Relaxed structures from a DFT study of B on C's site at the coherent twin boundary on (111) in C (Fd-3m)

They can include metastable forms and reference structures, such as a clean host or a free molecule. Learned potentials proposed many of the starting structures, and made any amorphous part.

A guest at one site (BC431), relaxed in r2SCAN:
432
Lattice="7.5515 -4.3599 0 0 8.7197 0 0 0 37.0507" pbc="T T T"
C 3.775 -2.18 1.509
C 6.292 -2.18 1.509
C 0 0 1.509
C 2.517 0 1.51
C 5.034 0 1.509
C 1.258 2.18 1.51
C 3.775 2.18 1.51
C 6.293 2.18 1.509
C -0.001 4.36 1.509
C 2.517 4.359 1.509
C 5.034 4.36 1.509
C 1.258 6.539 1.509
C 5.034 -2.907 2.024
C 1.258 -0.727 2.024
C 3.775 -0.727 2.024
C 6.292 -0.726 2.023
C 0 1.453 2.024
C 2.517 1.453 2.025
C 5.034 1.453 2.024
C 1.258 3.633 2.024
C 3.775 3.633 2.024
C 6.294 3.634 2.023
C 0 5.813 2.024
C 2.517 5.812 2.023
C 5.034 -2.907 3.564
C 1.259 -0.727 3.564
C 3.775 -0.727 3.564
C 6.291 -0.726 3.562
C 0 1.454 3.564
C 2.517 1.453 3.567
C 5.034 1.454 3.564
C 1.258 3.633 3.564
C 3.776 3.633 3.564
C 6.294 3.634 3.562
C 0 5.813 3.564
C 2.517 5.811 3.562
C 6.293 -3.633 4.079
C 5.033 -1.453 4.079
C 7.548 -1.452 4.076
C 1.258 0.726 4.082
C 3.776 0.726 4.082
C 6.292 0.727 4.079
C 2.517 2.907 4.082
C 5.037 2.908 4.076
C 1.258 5.086 4.079
C 3.776 5.086 4.079
C 0 7.267 4.079
C 2.517 7.263 4.076
C 6.293 -3.632 5.619
C 5.033 -1.453 5.619
C 7.547 -1.451 5.611
C 1.259 0.727 5.622
C 3.775 0.727 5.622
C 6.292 0.727 5.619
C 2.517 2.906 5.622
C 5.038 2.909 5.611
C 1.258 5.085 5.619
C 3.776 5.085 5.619
C 0.001 7.267 5.619
C 2.517 7.262 5.611
C 6.291 -2.179 6.135
C 0.001 0.001 6.138
C 2.517 -0.011 6.137
C 5.033 0.001 6.138
C 7.55 0.001 6.135
C 1.249 2.185 6.137
C 3.785 2.185 6.137
C 6.294 2.181 6.135
C 2.517 4.358 6.138
C 5.036 4.36 6.135
C 1.258 6.538 6.135
C 3.775 6.538 6.135
C 6.286 -2.179 7.675
C 0.003 0.002 7.675
C 2.517 -0.037 7.659
C 5.031 0.002 7.675
C 7.547 0.005 7.675
C 1.226 2.198 7.659
C 3.807 2.198 7.659
C 6.3 2.181 7.675
C 2.517 4.356 7.675
C 5.038 4.365 7.675
C 1.256 6.533 7.675
C 3.778 6.533 7.675
C 5.034 -2.907 8.195
C 7.546 -2.899 8.192
C 3.771 -0.735 8.193
C 6.29 -0.725 8.195
B 2.517 1.453 8.205
C 5.039 1.461 8.192
C 1.249 3.634 8.192
C 3.785 3.634 8.192
C 6.295 3.635 8.195
C 0 5.813 8.195
C 2.517 5.81 8.195
C 1.262 7.984 8.192
C 5.034 -2.907 9.758
C 1.262 -0.726 9.758
C 3.772 -0.726 9.758
C 6.291 -0.726 9.758
C 0.002 1.456 9.758
C 2.517 1.453 9.795
C 5.032 1.456 9.758
C 1.257 3.63 9.758
C 3.777 3.63 9.758
C 6.294 3.634 9.758
C 0 5.813 9.758
C 2.517 5.812 9.758
C 3.775 -2.179 10.279
C 6.293 -2.18 10.279
C 0.001 0.001 10.276
C 2.517 0.002 10.293
C 5.032 0.001 10.276
C 1.261 2.179 10.293
C 3.773 2.179 10.293
C 6.292 2.18 10.279
C 0 4.359 10.279
C 2.517 4.358 10.276
C 5.034 4.359 10.279
C 1.259 6.54 10.279
C 6.292 -2.179 11.818
C 0 0 11.817
C 2.517 -0.006 11.824
C 5.033 0 11.817
C 7.55 0 11.818
C 1.253 2.183 11.824
C 3.781 2.183 11.824
C 6.293 2.181 11.818
C 2.517 4.359 11.817
C 5.035 4.36 11.818
C 1.259 6.539 11.818
C 3.775 6.539 11.818
C 6.293 -3.633 12.333
C 5.034 -1.453 12.333
C 7.549 -1.452 12.338
C 1.258 0.726 12.336
C 3.776 0.726 12.336
C 6.292 0.727 12.333
C 2.517 2.907 12.336
C 5.036 2.908 12.338
C 1.258 5.086 12.333
C 3.776 5.086 12.333
C 0 7.266 12.333
C 2.517 7.264 12.338
C 6.293 -3.633 13.874
C 5.034 -1.453 13.874
C 7.549 -1.452 13.877
C 1.258 0.726 13.875
C 3.776 0.726 13.875
C 6.292 0.727 13.874
C 2.517 2.907 13.875
C 5.036 2.908 13.877
C 1.258 5.086 13.874
C 3.776 5.086 13.874
C 0 7.266 13.874
C 2.517 7.264 13.877
C 5.034 -2.907 14.389
C 1.258 -0.727 14.39
C 3.775 -0.727 14.39
C 6.292 -0.726 14.39
C -0.001 1.453 14.39
C 2.517 1.453 14.389
C 5.034 1.453 14.39
C 1.258 3.633 14.39
C 3.776 3.633 14.39
C 6.293 3.634 14.39
C 0 5.813 14.389
C 2.517 5.812 14.39
C 5.034 -2.907 15.93
C 1.258 -0.727 15.93
C 3.776 -0.727 15.93
C 6.292 -0.726 15.93
C 0 1.453 15.93
C 2.517 1.453 15.93
C 5.034 1.453 15.93
C 1.258 3.633 15.93
C 3.776 3.633 15.93
C 6.293 3.633 15.93
C 0 5.813 15.93
C 2.517 5.812 15.93
C 3.775 -2.18 16.444
C 6.292 -2.18 16.444
C 0 0 16.444
C 2.517 0 16.444
C 5.034 0 16.444
C 1.258 2.18 16.444
C 3.776 2.18 16.444
C 6.293 2.18 16.444
C 0 4.36 16.444
C 2.517 4.36 16.444
C 5.034 4.36 16.444
C 1.258 6.539 16.444
C 3.775 -2.18 17.985
C 6.293 -2.18 17.985
C 0 0 17.985
C 2.517 0 17.985
C 5.034 0 17.985
C 1.258 2.18 17.985
C 3.775 2.18 17.985
C 6.293 2.18 17.985
C 0 4.36 17.985
C 2.517 4.36 17.985
C 5.034 4.36 17.985
C 1.258 6.54 17.985
C 6.293 -3.633 18.499
C 2.517 -1.453 18.499
C 5.034 -1.453 18.499
C 1.258 0.727 18.499
C 3.775 0.727 18.499
C 6.293 0.727 18.499
C 0 2.907 18.499
C 2.517 2.906 18.499
C 5.034 2.907 18.499
C 1.258 5.086 18.499
C 3.776 5.086 18.499
C 0 7.266 18.499
C 6.293 -3.633 20.04
C 2.517 -1.453 20.04
C 5.034 -1.453 20.04
C 1.258 0.727 20.04
C 3.775 0.727 20.04
C 6.293 0.727 20.04
C 0 2.907 20.04
C 2.517 2.906 20.04
C 5.034 2.907 20.04
C 1.258 5.086 20.04
C 3.775 5.086 20.04
C 0 7.266 20.04
C 5.034 -2.907 20.553
C 1.258 -0.727 20.553
C 3.775 -0.727 20.553
C 6.293 -0.727 20.553
C 0 1.453 20.553
C 2.517 1.453 20.553
C 5.034 1.453 20.553
C 1.258 3.633 20.553
C 3.775 3.633 20.553
C 6.293 3.633 20.553
C 0 5.813 20.553
C 2.517 5.813 20.553
C 5.034 -2.907 22.094
C 1.258 -0.727 22.094
C 3.775 -0.727 22.094
C 6.293 -0.727 22.094
C 0 1.453 22.094
C 2.517 1.453 22.094
C 5.034 1.453 22.094
C 1.258 3.633 22.094
C 3.775 3.633 22.094
C 6.293 3.633 22.094
C 0 5.813 22.094
C 2.517 5.813 22.094
C 3.775 -2.18 22.608
C 6.293 -2.18 22.608
C 0 0 22.608
C 2.517 0 22.608
C 5.034 0 22.608
C 1.258 2.18 22.608
C 3.775 2.18 22.608
C 6.293 2.18 22.608
C 0 4.36 22.608
C 2.517 4.36 22.608
C 5.034 4.36 22.608
C 1.258 6.54 22.608
C 3.775 -2.18 24.149
C 6.293 -2.18 24.149
C 0 0 24.149
C 2.517 0 24.149
C 5.034 0 24.149
C 1.258 2.18 24.149
C 3.775 2.18 24.149
C 6.293 2.18 24.149
C 0 4.36 24.149
C 2.517 4.36 24.149
C 5.034 4.36 24.149
C 1.258 6.54 24.149
C 6.293 -3.633 24.663
C 2.517 -1.453 24.663
C 5.034 -1.453 24.663
C 1.258 0.727 24.663
C 3.775 0.727 24.663
C 6.293 0.727 24.663
C 0 2.907 24.663
C 2.517 2.907 24.663
C 5.034 2.907 24.663
C 1.258 5.086 24.663
C 3.775 5.086 24.663
C 0 7.266 24.663
C 6.293 -3.633 26.202
C 2.517 -1.453 26.202
C 5.034 -1.453 26.202
C 1.258 0.727 26.202
C 3.775 0.727 26.202
C 6.293 0.727 26.202
C 0 2.907 26.202
C 2.517 2.907 26.202
C 5.034 2.907 26.202
C 1.258 5.086 26.202
C 3.775 5.086 26.202
C 0 7.266 26.202
C 5.034 -2.907 26.72
C 1.258 -0.727 26.72
C 3.775 -0.727 26.72
C 6.293 -0.727 26.72
C 0 1.453 26.72
C 2.517 1.453 26.72
C 5.034 1.453 26.72
C 1.258 3.633 26.72
C 3.775 3.633 26.72
C 6.293 3.633 26.72
C 0 5.813 26.72
C 2.517 5.813 26.72
C 5.034 -2.907 28.285
C 1.258 -0.727 28.285
C 3.775 -0.727 28.285
C 6.293 -0.727 28.285
C 0 1.453 28.285
C 2.517 1.453 28.285
C 5.034 1.453 28.285
C 1.258 3.633 28.285
C 3.775 3.633 28.285
C 6.293 3.633 28.285
C 0 5.813 28.285
C 2.517 5.813 28.285
C 6.293 -3.633 28.802
C 2.517 -1.453 28.802
C 5.034 -1.453 28.802
C 1.258 0.727 28.802
C 3.775 0.727 28.802
C 6.293 0.727 28.802
C 0 2.906 28.802
C 2.517 2.907 28.802
C 5.034 2.906 28.802
C 1.258 5.086 28.802
C 3.775 5.086 28.802
C 0 7.266 28.802
C 6.293 -3.633 30.341
C 2.517 -1.453 30.341
C 5.034 -1.453 30.341
C 1.258 0.727 30.341
C 3.775 0.727 30.341
C 6.293 0.727 30.341
C 0 2.906 30.341
C 2.517 2.906 30.341
C 5.034 2.906 30.341
C 1.258 5.086 30.341
C 3.775 5.086 30.341
C 0 7.266 30.341
C 3.775 -2.18 30.855
C 6.293 -2.18 30.855
C 0 0 30.855
C 2.517 0 30.855
C 5.034 0 30.855
C 1.258 2.18 30.855
C 3.775 2.18 30.855
C 6.293 2.18 30.855
C 0 4.36 30.855
C 2.517 4.36 30.855
C 5.034 4.36 30.855
C 1.258 6.54 30.855
C 3.775 -2.18 32.396
C 6.293 -2.18 32.396
C 0 0 32.396
C 2.517 0 32.396
C 5.034 0 32.396
C 1.258 2.18 32.396
C 3.775 2.18 32.396
C 6.293 2.18 32.396
C 0 4.36 32.396
C 2.517 4.36 32.396
C 5.034 4.36 32.396
C 1.258 6.54 32.396
C 5.034 -2.907 32.91
C 1.258 -0.727 32.91
C 3.775 -0.727 32.91
C 6.293 -0.727 32.91
C 0 1.453 32.91
C 2.517 1.453 32.91
C 5.034 1.453 32.91
C 1.258 3.633 32.91
C 3.775 3.633 32.91
C 6.293 3.633 32.91
C 0 5.813 32.91
C 2.517 5.813 32.91
C 5.034 -2.907 34.451
C 1.258 -0.727 34.451
C 3.775 -0.727 34.451
C 6.293 -0.727 34.451
C 0 1.453 34.451
C 2.517 1.453 34.451
C 5.034 1.453 34.451
C 1.258 3.633 34.451
C 3.775 3.633 34.451
C 6.293 3.633 34.451
C 0 5.813 34.451
C 2.517 5.813 34.451
C 6.293 -3.633 34.965
C 2.517 -1.453 34.965
C 5.034 -1.453 34.965
C 1.258 0.727 34.965
C 3.775 0.727 34.965
C 6.293 0.727 34.965
C 0 2.906 34.965
C 2.517 2.906 34.965
C 5.034 2.906 34.965
C 1.258 5.086 34.965
C 3.775 5.086 34.965
C 0 7.266 34.965
C 6.293 -3.633 36.505
C 2.517 -1.453 36.506
C 5.034 -1.453 36.505
C 1.258 0.727 36.505
C 3.775 0.727 36.505
C 6.293 0.727 36.505
C 0 2.906 36.506
C 2.517 2.906 36.505
C 5.034 2.906 36.506
C 1.258 5.086 36.505
C 3.775 5.086 36.505
C 0 7.266 36.505
C 3.775 -2.18 37.019
C 6.293 -2.18 37.019
C 0 0 37.019
C 2.517 0 37.02
C 5.034 0 37.019
C 1.258 2.18 37.02
C 3.775 2.18 37.02
C 6.293 2.18 37.019
C 0 4.36 37.019
C 2.517 4.36 37.019
C 5.034 4.36 37.019
C 1.258 6.54 37.019

A guest at one site (BC431), relaxed in r2SCAN:
432
Lattice="7.5515 -4.3599 0 0 8.7197 0 0 0 37.0507" pbc="T T T"
C 3.775 -2.179 1.508
C 6.293 -2.18 1.509
C 0 0 1.51
C 2.518 0 1.509
C 5.034 0 1.51
C 1.259 2.18 1.509
C 3.777 2.18 1.508
C 6.293 2.18 1.509
C 0 4.359 1.508
C 2.517 4.36 1.51
C 5.034 4.36 1.509
C 1.259 6.539 1.509
C 5.033 -2.906 2.022
C 1.259 -0.727 2.023
C 3.776 -0.727 2.024
C 6.293 -0.727 2.024
C 0 1.454 2.023
C 2.519 1.454 2.022
C 5.035 1.453 2.024
C 1.259 3.633 2.024
C 3.776 3.633 2.024
C 6.292 3.633 2.023
C 0 5.811 2.022
C 2.517 5.813 2.024
C 5.033 -2.906 3.56
C 1.259 -0.727 3.563
C 3.776 -0.727 3.565
C 6.293 -0.727 3.565
C 0 1.454 3.563
C 2.519 1.454 3.56
C 5.035 1.453 3.565
C 1.259 3.633 3.565
C 3.776 3.633 3.565
C 6.292 3.633 3.563
C 0 5.811 3.56
C 2.517 5.813 3.565
C 6.288 -3.63 4.075
C 2.517 -1.453 4.081
C 5.034 -1.453 4.08
C 1.264 0.73 4.075
C 3.776 0.727 4.08
C 6.293 0.727 4.08
C 0 2.907 4.081
C 2.517 2.906 4.08
C 5.034 2.906 4.081
C 1.259 5.086 4.08
C 3.776 5.087 4.08
C 0 7.26 4.075
C 6.295 -3.635 5.609
C 2.517 -1.453 5.622
C 5.036 -1.454 5.621
C 1.256 0.725 5.609
C 3.774 0.726 5.621
C 6.293 0.728 5.621
C 0 2.906 5.622
C 2.516 2.906 5.621
C 5.035 2.907 5.622
C 1.259 5.088 5.621
C 3.777 5.086 5.621
C 0 7.269 5.609
C 3.777 -2.181 6.138
C 6.295 -2.181 6.139
C 0 0 6.1
C 2.515 -0.001 6.139
C 5.034 0 6.137
C 1.257 2.178 6.139
C 3.774 2.179 6.138
C 6.293 2.182 6.139
C 0 4.362 6.138
C 2.517 4.36 6.137
C 5.037 4.359 6.139
C 1.258 6.542 6.139
C 3.779 -2.181 7.677
C 6.296 -2.172 7.68
B 0 0 7.671
C 2.523 -0.007 7.68
C 5.034 0 7.676
C 1.256 2.188 7.68
C 3.773 2.178 7.677
C 6.285 2.179 7.68
C 0 4.363 7.677
C 2.517 4.36 7.676
C 5.029 4.353 7.68
C 1.267 6.539 7.68
C 5.037 -2.908 8.198
C 1.293 -0.746 8.215
C 3.784 -0.727 8.196
C 6.289 -0.72 8.196
C 5.031 1.447 8.196
C 0 1.493 8.215
C 2.515 1.452 8.198
C 1.263 3.64 8.196
C 3.768 3.633 8.196
C 6.259 3.614 8.215
C 0 5.816 8.198
C 2.521 5.807 8.196
C 5.036 -2.907 9.76
C 1.268 -0.732 9.761
C 3.778 -0.727 9.759
C 6.292 -0.725 9.759
C 0 1.464 9.761
C 2.516 1.452 9.76
C 5.033 1.452 9.759
C 1.26 3.635 9.759
C 3.774 3.633 9.759
C 6.284 3.628 9.761
C 0 5.815 9.76
C 2.519 5.812 9.759
C 3.777 -2.181 10.28
C 6.293 -2.178 10.284
C 0 0 10.279
C 2.519 -0.001 10.284
C 5.034 0 10.281
C 1.258 2.182 10.284
C 3.775 2.179 10.28
C 6.291 2.179 10.284
C 0 4.361 10.28
C 2.517 4.36 10.281
C 5.033 4.359 10.284
C 1.26 6.539 10.284
C 3.776 -2.18 11.819
C 6.292 -2.179 11.82
C 0 0 11.816
C 2.519 0.001 11.82
C 5.034 0 11.82
C 1.26 2.181 11.82
C 3.776 2.18 11.819
C 6.293 2.178 11.82
C 0 4.36 11.819
C 2.517 4.36 11.82
C 5.033 4.36 11.82
C 1.259 6.538 11.82
C 6.293 -3.633 12.334
C 2.518 -1.453 12.335
C 5.034 -1.453 12.336
C 1.259 0.727 12.334
C 3.776 0.727 12.336
C 6.293 0.726 12.336
C 0 2.907 12.335
C 2.518 2.907 12.336
C 5.034 2.906 12.335
C 1.259 5.086 12.336
C 3.775 5.087 12.336
C 0 7.266 12.334
C 6.293 -3.633 13.874
C 2.517 -1.453 13.875
C 5.034 -1.453 13.875
C 1.259 0.727 13.874
C 3.776 0.727 13.875
C 6.293 0.726 13.875
C 0 2.907 13.875
C 2.518 2.907 13.875
C 5.034 2.907 13.875
C 1.259 5.086 13.875
C 3.776 5.087 13.875
C 0 7.266 13.874
C 5.034 -2.906 14.389
C 1.259 -0.727 14.389
C 3.776 -0.726 14.39
C 6.293 -0.727 14.39
C 0 1.453 14.389
C 2.517 1.453 14.389
C 5.035 1.453 14.39
C 1.259 3.633 14.39
C 3.776 3.633 14.39
C 6.293 3.633 14.389
C 0 5.813 14.389
C 2.517 5.813 14.39
C 5.034 -2.907 15.93
C 1.259 -0.727 15.93
C 3.776 -0.727 15.93
C 6.293 -0.727 15.93
C 0 1.453 15.93
C 2.517 1.453 15.93
C 5.035 1.453 15.93
C 1.259 3.633 15.93
C 3.776 3.633 15.93
C 6.293 3.633 15.93
C 0 5.813 15.93
C 2.517 5.813 15.93
C 3.776 -2.18 16.444
C 6.293 -2.18 16.444
C 0 0 16.444
C 2.517 0 16.444
C 5.034 0 16.444
C 1.259 2.18 16.444
C 3.776 2.18 16.444
C 6.293 2.18 16.444
C 0 4.36 16.444
C 2.517 4.36 16.444
C 5.035 4.36 16.444
C 1.259 6.54 16.444
C 3.776 -2.18 17.985
C 6.293 -2.18 17.985
C 0 0 17.985
C 2.517 0 17.985
C 5.034 0 17.985
C 1.259 2.18 17.985
C 3.776 2.18 17.985
C 6.293 2.18 17.985
C 0 4.36 17.985
C 2.517 4.36 17.985
C 5.035 4.36 17.985
C 1.259 6.54 17.985
C 6.293 -3.633 18.499
C 2.517 -1.453 18.499
C 5.034 -1.453 18.499
C 1.259 0.727 18.499
C 3.776 0.727 18.499
C 6.293 0.727 18.499
C 0 2.907 18.499
C 2.517 2.907 18.499
C 5.034 2.907 18.499
C 1.259 5.087 18.499
C 3.776 5.087 18.499
C 0 7.266 18.499
C 6.293 -3.633 20.039
C 2.517 -1.453 20.039
C 5.034 -1.453 20.039
C 1.259 0.727 20.039
C 3.776 0.727 20.039
C 6.293 0.727 20.039
C 0 2.907 20.039
C 2.517 2.907 20.039
C 5.034 2.907 20.039
C 1.259 5.087 20.039
C 3.776 5.087 20.039
C 0 7.266 20.039
C 5.034 -2.907 20.553
C 1.259 -0.727 20.553
C 3.776 -0.727 20.553
C 6.293 -0.727 20.553
C 0 1.453 20.553
C 2.517 1.453 20.553
C 5.034 1.453 20.553
C 1.259 3.633 20.553
C 3.776 3.633 20.553
C 6.293 3.633 20.553
C 0 5.813 20.553
C 2.517 5.813 20.553
C 5.034 -2.907 22.094
C 1.259 -0.727 22.094
C 3.776 -0.727 22.094
C 6.293 -0.727 22.094
C 0 1.453 22.094
C 2.517 1.453 22.094
C 5.034 1.453 22.094
C 1.259 3.633 22.094
C 3.776 3.633 22.094
C 6.293 3.633 22.094
C 0 5.813 22.094
C 2.517 5.813 22.094
C 3.776 -2.18 22.608
C 6.293 -2.18 22.608
C 0 0 22.608
C 2.517 0 22.608
C 5.034 0 22.608
C 1.259 2.18 22.608
C 3.776 2.18 22.608
C 6.293 2.18 22.608
C 0 4.36 22.608
C 2.517 4.36 22.608
C 5.034 4.36 22.608
C 1.259 6.54 22.608
C 3.776 -2.18 24.149
C 6.293 -2.18 24.149
C 0 0 24.149
C 2.517 0 24.149
C 5.034 0 24.149
C 1.259 2.18 24.149
C 3.776 2.18 24.149
C 6.293 2.18 24.149
C 0 4.36 24.149
C 2.517 4.36 24.149
C 5.034 4.36 24.149
C 1.259 6.54 24.149
C 6.293 -3.633 24.663
C 2.517 -1.453 24.663
C 5.034 -1.453 24.663
C 1.259 0.727 24.663
C 3.776 0.727 24.663
C 6.293 0.727 24.663
C 0 2.907 24.663
C 2.517 2.907 24.663
C 5.034 2.907 24.663
C 1.259 5.087 24.663
C 3.776 5.087 24.663
C 0 7.266 24.663
C 6.293 -3.633 26.202
C 2.517 -1.453 26.202
C 5.034 -1.453 26.202
C 1.259 0.727 26.202
C 3.776 0.727 26.202
C 6.293 0.727 26.202
C 0 2.907 26.202
C 2.517 2.907 26.202
C 5.034 2.907 26.202
C 1.259 5.087 26.202
C 3.776 5.087 26.202
C 0 7.266 26.202
C 5.034 -2.907 26.719
C 1.259 -0.727 26.719
C 3.776 -0.727 26.719
C 6.293 -0.727 26.719
C 0 1.453 26.719
C 2.517 1.453 26.719
C 5.034 1.453 26.719
C 1.259 3.633 26.719
C 3.776 3.633 26.719
C 6.293 3.633 26.719
C 0 5.813 26.719
C 2.517 5.813 26.719
C 5.034 -2.907 28.284
C 1.259 -0.727 28.284
C 3.776 -0.727 28.284
C 6.293 -0.727 28.284
C 0 1.453 28.284
C 2.517 1.453 28.284
C 5.034 1.453 28.284
C 1.259 3.633 28.284
C 3.776 3.633 28.284
C 6.293 3.633 28.284
C 0 5.813 28.284
C 2.517 5.813 28.284
C 6.293 -3.633 28.802
C 2.517 -1.453 28.802
C 5.034 -1.453 28.802
C 1.259 0.727 28.802
C 3.776 0.727 28.802
C 6.293 0.727 28.802
C 0 2.907 28.802
C 2.517 2.907 28.802
C 5.034 2.907 28.802
C 1.259 5.087 28.802
C 3.776 5.087 28.802
C 0 7.266 28.802
C 6.293 -3.633 30.341
C 2.517 -1.453 30.341
C 5.034 -1.453 30.341
C 1.259 0.727 30.341
C 3.776 0.727 30.341
C 6.293 0.727 30.341
C 0 2.907 30.341
C 2.517 2.907 30.341
C 5.034 2.907 30.341
C 1.259 5.087 30.341
C 3.776 5.087 30.341
C 0 7.266 30.341
C 3.776 -2.18 30.855
C 6.293 -2.18 30.855
C 0 0 30.855
C 2.517 0 30.855
C 5.034 0 30.855
C 1.259 2.18 30.855
C 3.776 2.18 30.855
C 6.293 2.18 30.855
C 0 4.36 30.855
C 2.517 4.36 30.855
C 5.034 4.36 30.855
C 1.259 6.54 30.855
C 3.776 -2.18 32.396
C 6.293 -2.18 32.396
C 0 0 32.396
C 2.517 0 32.396
C 5.034 0 32.396
C 1.259 2.18 32.396
C 3.776 2.18 32.396
C 6.293 2.18 32.396
C 0 4.36 32.396
C 2.517 4.36 32.396
C 5.034 4.36 32.396
C 1.259 6.54 32.396
C 5.034 -2.907 32.91
C 1.259 -0.727 32.91
C 3.776 -0.727 32.91
C 6.293 -0.727 32.91
C 0 1.453 32.91
C 2.517 1.453 32.91
C 5.034 1.453 32.91
C 1.259 3.633 32.91
C 3.776 3.633 32.91
C 6.293 3.633 32.91
C 0 5.813 32.91
C 2.517 5.813 32.91
C 5.034 -2.907 34.451
C 1.259 -0.727 34.451
C 3.776 -0.727 34.45
C 6.293 -0.727 34.45
C 0 1.453 34.451
C 2.517 1.453 34.451
C 5.035 1.453 34.45
C 1.259 3.633 34.45
C 3.776 3.633 34.45
C 6.293 3.633 34.451
C 0 5.813 34.451
C 2.517 5.813 34.45
C 6.293 -3.633 34.964
C 2.517 -1.453 34.964
C 5.034 -1.453 34.964
C 1.259 0.727 34.964
C 3.776 0.727 34.964
C 6.293 0.727 34.964
C 0 2.906 34.964
C 2.517 2.907 34.964
C 5.035 2.907 34.964
C 1.259 5.086 34.964
C 3.776 5.087 34.964
C 0 7.266 34.964
C 6.293 -3.633 36.505
C 2.517 -1.453 36.505
C 5.034 -1.453 36.505
C 1.259 0.727 36.505
C 3.776 0.727 36.505
C 6.293 0.726 36.505
C 0 2.906 36.505
C 2.517 2.907 36.505
C 5.035 2.907 36.505
C 1.259 5.086 36.505
C 3.776 5.087 36.505
C 0 7.266 36.505
C 3.775 -2.18 37.019
C 6.293 -2.18 37.019
C 0 0 37.019
C 2.518 0 37.019
C 5.034 0 37.019
C 1.259 2.18 37.019
C 3.776 2.18 37.019
C 6.293 2.18 37.019
C 0 4.359 37.019
C 2.517 4.36 37.019
C 5.034 4.36 37.019
C 1.259 6.54 37.019
